Relaxed structures from a DFT study of these cases:
- Sn in place of one Al atom in the top plane of the Al/Co-terminated CoAl(110) surface
- Sn in place of one Al atom 2.1 Å below the Al/Co-terminated CoAl(110) surface
- Sn in place of one Al atom 4.1 Å below the Al/Co-terminated CoAl(110) surface

They can include metastable forms, forms that only their symmetry keeps from distorting, and reference structures, such as a clean host or a free molecule. Many lattices were held, and may come from another functional. Learned potentials proposed many of the starting structures, and made any amorphous part.

A slab (35 Al, 36 Co and 1 Sn atoms), relaxed in rev-vdW-DF2 with the first 24 atoms held:
72
Lattice="8.509 0 0 -2.8363 8.0223 0 0 0 23.5" pbc="T T F"
Al 0 0 5.5
Co 6.145 0.669 5.5
Al 3.782 1.337 5.5
Co 1.418 2.006 5.5
Al -0.945 2.674 5.5
Co 5.2 3.343 5.5
Al 2.836 4.011 5.5
Co 0.473 4.68 5.5
Al -1.891 5.348 5.5
Co 4.255 6.017 5.5
Al 1.891 6.685 5.5
Co -0.473 7.354 5.5
Co 4.255 0 7.506
Al 1.891 0.669 7.506
Co -0.473 1.337 7.506
Al 5.673 2.006 7.506
Co 3.309 2.674 7.506
Al 0.945 3.343 7.506
Co -1.418 4.011 7.506
Al 4.727 4.68 7.506
Co 2.364 5.348 7.506
Al 0 6.017 7.506
Co -2.364 6.685 7.506
Al 3.782 7.354 7.506
Al 0 0 9.506
Co 6.145 0.669 9.512
Al 3.782 1.337 9.504
Co 1.418 2.006 9.511
Al -0.945 2.674 9.504
Co 5.2 3.342 9.512
Al 2.836 4.011 9.506
Co 0.473 4.68 9.511
Al -1.891 5.348 9.506
Co 4.254 6.017 9.515
Al 1.891 6.685 9.506
Co -0.473 7.354 9.511
Co 4.251 0.001 11.505
Al 1.889 0.668 11.524
Co -0.471 1.339 11.507
Al 5.673 2.006 11.528
Co 3.307 2.671 11.506
Al 0.947 3.343 11.524
Co -1.415 4.01 11.505
Al 4.731 4.671 11.527
Co 2.364 5.349 11.509
Al 0 6.017 11.524
Co 6.144 6.685 11.509
Al 3.778 7.362 11.527
Al 8.504 0.003 13.525
Co 6.141 0.678 13.515
Al 3.779 1.335 13.528
Co 1.418 2.005 13.509
Al -0.943 2.675 13.528
Co 5.203 3.333 13.515
Al 2.84 4.008 13.524
Co 0.475 4.682 13.507
Al 6.618 5.343 13.524
Co 4.254 6.016 13.492
Al 1.89 6.69 13.524
Co -0.475 7.351 13.507
Co -0.453 1.341 15.446
Co 3.289 2.67 15.446
Co -1.396 4.024 15.447
Co 2.362 5.35 15.437
Co -2.363 6.683 15.437
Co 1.395 8.009 15.447
Al 1.883 0.665 15.645
Al 0.953 3.346 15.643
Al 4.717 4.706 15.618
Al 3.791 7.327 15.618
Al -0.001 6.016 15.653
Sn 5.672 2.005 16.097

A slab (35 Al, 36 Co and 1 Sn atoms), relaxed in rev-vdW-DF2 with the first 24 atoms held:
72
Lattice="8.509 0 0 -2.8363 8.0223 0 0 0 23.5" pbc="T T F"
Al 0 0 5.5
Co 6.145 0.669 5.5
Al 3.782 1.337 5.5
Co 1.418 2.006 5.5
Al -0.945 2.674 5.5
Co 5.2 3.343 5.5
Al 2.836 4.011 5.5
Co 0.473 4.68 5.5
Al -1.891 5.348 5.5
Co 4.255 6.017 5.5
Al 1.891 6.685 5.5
Co -0.473 7.354 5.5
Co 4.255 0 7.506
Al 1.891 0.669 7.506
Co -0.473 1.337 7.506
Al 5.673 2.006 7.506
Co 3.309 2.674 7.506
Al 0.945 3.343 7.506
Co -1.418 4.011 7.506
Al 4.727 4.68 7.506
Co 2.364 5.348 7.506
Al 0 6.017 7.506
Co -2.364 6.685 7.506
Al 3.782 7.354 7.506
Al 0 0 9.508
Co 6.147 0.669 9.513
Al 3.784 1.332 9.501
Co 1.42 2.003 9.513
Al 7.562 2.674 9.507
Co 5.201 3.34 9.513
Al 2.836 4.011 9.504
Co 0.472 4.682 9.513
Al -1.89 5.349 9.507
Co 4.253 6.019 9.513
Al 1.889 6.69 9.501
Co -0.474 7.353 9.513
Co 4.255 0 11.515
Al 1.892 0.66 11.529
Co -0.471 1.334 11.515
Al 5.681 2 11.53
Co 3.318 2.652 11.493
Al 0.92 3.334 11.509
Co -1.418 4.011 11.518
Al 4.753 4.689 11.509
Co 2.355 5.37 11.493
Al -0.008 6.023 11.53
Co -2.365 6.689 11.515
Al 3.781 7.362 11.529
Al 0 0 13.546
Co 6.156 0.673 13.524
Co 1.4 1.959 13.523
Al -0.931 2.67 13.55
Co 5.249 3.319 13.524
Co 0.424 4.704 13.524
Al 6.603 5.352 13.55
Co 4.273 6.064 13.524
Co -0.483 7.35 13.524
Al 3.798 1.296 13.563
Sn 2.836 4.011 13.594
Al 1.875 6.727 13.563
Co 4.255 0 15.501
Co -0.463 1.34 15.468
Co -1.418 4.011 15.468
Co 6.136 6.682 15.468
Co 3.335 2.604 15.552
Co 2.338 5.419 15.552
Al 1.88 0.648 15.699
Al 5.698 2 15.698
Al -0.024 6.023 15.698
Al 3.793 7.375 15.699
Al 0.925 3.338 15.775
Al 4.748 4.685 15.775

A slab (35 Al, 36 Co and 1 Sn atoms), relaxed in rev-vdW-DF2 with the first 24 atoms held:
72
Lattice="8.509 0 0 -2.8363 8.0223 0 0 0 23.5" pbc="T T F"
Al 0 0 5.5
Co 6.145 0.669 5.5
Al 3.782 1.337 5.5
Co 1.418 2.006 5.5
Al -0.945 2.674 5.5
Co 5.2 3.343 5.5
Al 2.836 4.011 5.5
Co 0.473 4.68 5.5
Al -1.891 5.348 5.5
Co 4.255 6.017 5.5
Al 1.891 6.685 5.5
Co -0.473 7.354 5.5
Co 4.255 0 7.506
Al 1.891 0.669 7.506
Co -0.473 1.337 7.506
Al 5.673 2.006 7.506
Co 3.309 2.674 7.506
Al 0.945 3.343 7.506
Co -1.418 4.011 7.506
Al 4.727 4.68 7.506
Co 2.364 5.348 7.506
Al 0 6.017 7.506
Co -2.364 6.685 7.506
Al 3.782 7.354 7.506
Al 8.502 0.005 9.513
Co 6.145 0.672 9.522
Al 3.783 1.344 9.512
Co 1.418 2.006 9.52
Al 7.563 2.667 9.512
Co 5.2 3.339 9.522
Al 2.844 4.006 9.513
Co 0.482 4.655 9.493
Al 6.59 5.338 9.487
Co 4.255 6.017 9.526
Al 1.919 6.696 9.487
Co -0.482 7.379 9.493
Co 4.277 0.042 11.535
Co 8.029 1.335 11.534
Al 5.673 2.005 11.549
Co 3.317 2.676 11.534
Co 7.069 3.969 11.535
Co 2.412 5.331 11.535
Co 6.099 6.702 11.535
Al 1.875 0.71 11.559
Al 0.962 3.301 11.559
Al 4.737 4.673 11.55
Sn 0.001 6.017 11.564
Al 3.773 7.36 11.551
Co 6.144 0.673 13.543
Co 5.203 3.338 13.542
Co 4.255 6.017 13.539
Al 8.498 0.005 13.575
Al 3.785 1.347 13.576
Co 1.419 2.006 13.563
Al 7.562 2.664 13.576
Al 2.849 4.006 13.575
Co 0.487 4.644 13.603
Al 6.588 5.337 13.611
Al 1.923 6.696 13.612
Co -0.485 7.389 13.603
Co 4.249 0.01 15.501
Co 8.033 1.334 15.495
Co 3.314 2.677 15.495
Co -1.41 4.002 15.501
Co 2.368 5.336 15.501
Co -2.365 6.698 15.501
Al 1.887 0.682 15.732
Al 5.674 2.006 15.697
Al 0.951 3.329 15.732
Al 4.733 4.681 15.701
Al 0.002 6.018 15.724
Al 3.779 7.352 15.7
